Relaxed surfaces of Ba19Se21 (C2/m)

Miller indices refer to the conventional cell with roughly a = 129.6 Å, b = 4.7 Å, c = 4.7 Å, beta = 90.2°. A slab's termination, or an adsorbate's site, needn't be the most stable one. Unless it was free, the lattice is the bulk crystal's, which may come from another functional.

A (100) slab (19 Ba and 21 Se atoms), relaxed in r2SCAN+rVV10 with the first 21 atoms held:
40
Lattice="4.6615 0 0 0 4.6735 0 0 0 79.2504" pbc="T T F"
Se 0 4.153 6.643
Ba 2.331 2.513 8.281
Se 0 0.204 8.895
Se 2.331 2.352 11.88
Ba 0 4.672 12.005
Ba 2.331 2.336 15.218
Se 0 4.672 15.26
Se 2.331 2.335 18.536
Ba 0 4.672 18.549
Ba 2.331 2.335 21.847
Se 0 4.672 21.851
Se 2.331 2.335 25.153
Ba 0 4.672 25.155
Ba 2.331 2.336 28.459
Se 0 4.672 28.46
Se 2.331 2.336 31.765
Ba 0 4.673 31.765
Se 0 0 35.07
Ba 2.331 2.336 35.07
Ba 0 0 38.375
Se 2.331 2.337 38.375
Se 0 0 41.681
Ba 2.331 2.337 41.681
Ba 0 0.001 44.986
Se 2.331 2.337 44.986
Se 0 0.001 48.291
Ba 2.331 2.338 48.291
Ba 0 0.001 51.596
Se 2.331 2.338 51.597
Se 0 0.001 54.899
Ba 2.331 2.338 54.904
Ba 0 0.001 58.201
Se 2.331 2.338 58.214
Se 0 0.002 61.49
Ba 2.331 2.337 61.532
Ba 0 0.002 64.745
Se 2.331 2.322 64.87
Se 0 4.469 67.855
Ba 2.331 2.161 68.47
Se 0 0.52 70.107

A (100) slab with H added as an adsorbate (38 Ba, 1 H and 42 Se atoms, net moment 1 μB), relaxed in r2SCAN+rVV10 with the first 42 atoms held:
81
Lattice="4.6615 4.6735 0 -4.6615 4.6735 0 0 0 79.2504" pbc="T T F"
Se 0 4.153 6.643
Se 0 8.827 6.643
Ba -2.331 2.513 8.281
Ba 2.331 2.513 8.281
Se 0 0.204 8.895
Se 0 4.878 8.895
Se -2.331 2.352 11.88
Se 2.331 2.352 11.88
Ba 0 4.672 12.005
Ba 0 9.345 12.005
Ba -2.331 2.336 15.218
Ba 2.331 2.336 15.218
Se 0 4.672 15.26
Se 0 9.345 15.26
Ba 0 4.672 18.549
Se -2.331 7.009 18.536
Se 2.331 7.009 18.536
Ba 0 9.346 18.549
Ba -2.331 7.009 21.847
Ba 2.331 7.009 21.847
Se 0 4.672 21.851
Se 0 9.346 21.851
Ba 0 4.672 25.155
Se -2.331 7.009 25.153
Se 2.331 7.009 25.153
Ba 0 9.346 25.155
Se 0 4.672 28.46
Ba -2.331 7.009 28.459
Ba 2.331 7.009 28.459
Se 0 9.346 28.46
Ba 0 -0.001 31.765
Se -2.331 2.336 31.765
Se 2.331 2.336 31.765
Ba 0 4.673 31.765
Se 0 0 35.07
Ba -2.331 2.336 35.07
Ba 2.331 2.336 35.07
Se 0 4.673 35.07
Ba 0 0 38.375
Se -2.331 2.337 38.375
Se 2.331 2.337 38.375
Ba 0 4.673 38.375
Se 0.002 0.007 41.682
Ba -2.329 2.343 41.682
Ba 2.332 2.343 41.682
Se 0.002 4.68 41.682
Ba 0.003 0.013 44.989
Se -2.328 2.35 44.989
Se 2.334 2.35 44.989
Ba 0.003 4.686 44.989
Se 0.004 0.019 48.296
Ba -2.326 2.356 48.296
Ba 2.335 2.356 48.296
Se 0.004 4.692 48.295
Ba 0.006 0.025 51.603
Se -2.325 2.362 51.603
Se 2.336 2.362 51.603
Ba 0.006 4.698 51.6
Se 0.007 0.031 54.91
Ba -2.324 2.367 54.91
Ba 2.337 2.367 54.91
Se 0.007 4.704 54.903
Ba 0.008 0.036 58.219
Se -2.323 2.373 58.22
Se 2.338 2.373 58.22
Ba 0.008 4.709 58.201
Se 0.008 0.041 61.518
Ba -2.323 2.377 61.536
Ba 2.34 2.377 61.536
Se 0.008 4.715 61.488
Ba 0.009 4.715 64.72
Ba 0.009 0.045 64.832
Se -2.325 2.371 64.868
Se 2.344 2.371 64.867
Se 0.011 4.539 67.848
Se 0.01 9.324 68.029
Ba -2.258 6.932 68.326
Ba 2.278 6.933 68.327
Se 0.009 5.336 70.074
Se 0.011 1.658 70.568
H 0.013 0.298 71.116

A (100) slab with H added as an adsorbate (38 Ba, 1 H and 42 Se atoms, net moment 1 μB), relaxed in r2SCAN+rVV10 with the first 42 atoms held:
81
Lattice="4.6615 4.6735 0 -4.6615 4.6735 0 0 0 79.2504" pbc="T T F"
Se 0 4.153 6.643
Se 0 8.827 6.643
Ba -2.331 2.513 8.281
Ba 2.331 2.513 8.281
Se 0 0.204 8.895
Se 0 4.878 8.895
Se -2.331 2.352 11.88
Se 2.331 2.352 11.88
Ba 0 4.672 12.005
Ba 0 9.345 12.005
Ba -2.331 2.336 15.218
Ba 2.331 2.336 15.218
Se 0 4.672 15.26
Se 0 9.345 15.26
Ba 0 4.672 18.549
Se -2.331 7.009 18.536
Se 2.331 7.009 18.536
Ba 0 9.346 18.549
Ba -2.331 7.009 21.847
Ba 2.331 7.009 21.847
Se 0 4.672 21.851
Se 0 9.346 21.851
Ba 0 4.672 25.155
Se -2.331 7.009 25.153
Se 2.331 7.009 25.153
Ba 0 9.346 25.155
Se 0 4.672 28.46
Ba -2.331 7.009 28.459
Ba 2.331 7.009 28.459
Se 0 9.346 28.46
Ba 0 -0.001 31.765
Se -2.331 2.336 31.765
Se 2.331 2.336 31.765
Ba 0 4.673 31.765
Se 0 0 35.07
Ba -2.331 2.336 35.07
Ba 2.331 2.336 35.07
Se 0 4.673 35.07
Ba 0 0 38.375
Se -2.331 2.337 38.375
Se 2.331 2.337 38.375
Ba 0 4.673 38.375
Ba -2.322 2.335 41.68
Se -4.653 4.672 41.68
Se 0.009 4.672 41.681
Ba -2.322 7.009 41.68
Se -2.314 2.334 44.986
Ba -4.645 4.671 44.985
Ba 0.017 4.671 44.986
Se -2.314 7.007 44.986
Ba -2.307 2.333 48.291
Se -4.638 4.67 48.29
Se 0.024 4.67 48.291
Ba -2.307 7.006 48.291
Se -2.3 2.332 51.597
Ba -4.631 4.669 51.594
Ba 0.031 4.669 51.597
Se -2.3 7.006 51.597
Ba -2.293 2.332 54.903
Se -4.624 4.669 54.896
Se 0.038 4.669 54.902
Ba -2.293 7.005 54.903
Se -2.288 2.333 58.214
Ba -4.619 4.669 58.194
Ba 0.044 4.669 58.21
Se -2.288 7.005 58.214
Ba -2.282 2.334 61.53
Se -4.617 4.669 61.481
Se 0.05 4.669 61.506
Ba -2.282 7.005 61.53
Ba -4.613 4.669 64.709
Ba 0.057 4.67 64.816
Se -2.267 2.337 64.866
Se -2.268 7.002 64.866
Se -4.451 4.669 67.829
Se 0.164 4.669 67.997
Ba -2.14 2.303 68.347
Ba -2.141 7.035 68.351
Se 4.104 4.674 70.066
H -2.759 4.661 70.401
Se -1.278 4.671 70.624

A (100) slab (38 Ba and 42 Se atoms), relaxed in r2SCAN+rVV10 with the first 42 atoms held:
80
Lattice="4.6615 4.6735 0 -4.6615 4.6735 0 0 0 79.2504" pbc="T T F"
Se 0 4.153 6.643
Se 0 8.827 6.643
Ba -2.331 2.513 8.281
Ba 2.331 2.513 8.281
Se 0 0.204 8.895
Se 0 4.878 8.895
Se -2.331 2.352 11.88
Se 2.331 2.352 11.88
Ba 0 4.672 12.005
Ba 0 9.345 12.005
Ba -2.331 2.336 15.218
Ba 2.331 2.336 15.218
Se 0 4.672 15.26
Se 0 9.345 15.26
Ba 0 4.672 18.549
Se -2.331 7.009 18.536
Se 2.331 7.009 18.536
Ba 0 9.346 18.549
Ba -2.331 7.009 21.847
Ba 2.331 7.009 21.847
Se 0 4.672 21.851
Se 0 9.346 21.851
Ba 0 4.672 25.155
Se -2.331 7.009 25.153
Se 2.331 7.009 25.153
Ba 0 9.346 25.155
Se 0 4.672 28.46
Ba -2.331 7.009 28.459
Ba 2.331 7.009 28.459
Se 0 9.346 28.46
Ba 0 -0.001 31.765
Se -2.331 2.336 31.765
Se 2.331 2.336 31.765
Ba 0 4.673 31.765
Se 0 0 35.07
Ba -2.331 2.336 35.07
Ba 2.331 2.336 35.07
Se 0 4.673 35.07
Ba 0 0 38.375
Se -2.331 2.337 38.375
Se 2.331 2.337 38.375
Ba 0 4.673 38.375
Se 0 0.02 41.68
Ba -2.33 2.357 41.68
Ba 2.331 2.357 41.68
Se 0 4.693 41.68
Ba 0.001 0.039 44.985
Se -2.33 2.375 44.985
Se 2.331 2.375 44.985
Ba 0.001 4.712 44.985
Se 0.001 0.056 48.29
Ba -2.33 2.392 48.29
Ba 2.332 2.392 48.29
Se 0.001 4.729 48.29
Ba 0.002 0.071 51.594
Se -2.329 2.408 51.596
Se 2.332 2.408 51.596
Ba 0.002 4.744 51.594
Se 0.002 0.084 54.897
Ba -2.329 2.42 54.901
Ba 2.333 2.42 54.901
Se 0.002 4.757 54.896
Ba 0.002 0.094 58.199
Se -2.328 2.431 58.211
Se 2.333 2.431 58.211
Ba 0.002 4.768 58.198
Se 0.003 0.103 61.487
Ba -2.328 2.437 61.528
Ba 2.333 2.437 61.528
Se 0.003 4.776 61.485
Ba 0.003 0.104 64.741
Ba 0.003 4.777 64.738
Se -2.328 2.43 64.862
Se 2.334 2.43 64.862
Se 0.004 4.572 67.844
Se 0.003 9.243 67.849
Ba -2.328 6.933 68.45
Ba 2.335 6.933 68.451
Se 0.003 0.638 70.095
Se 0.004 5.307 70.093
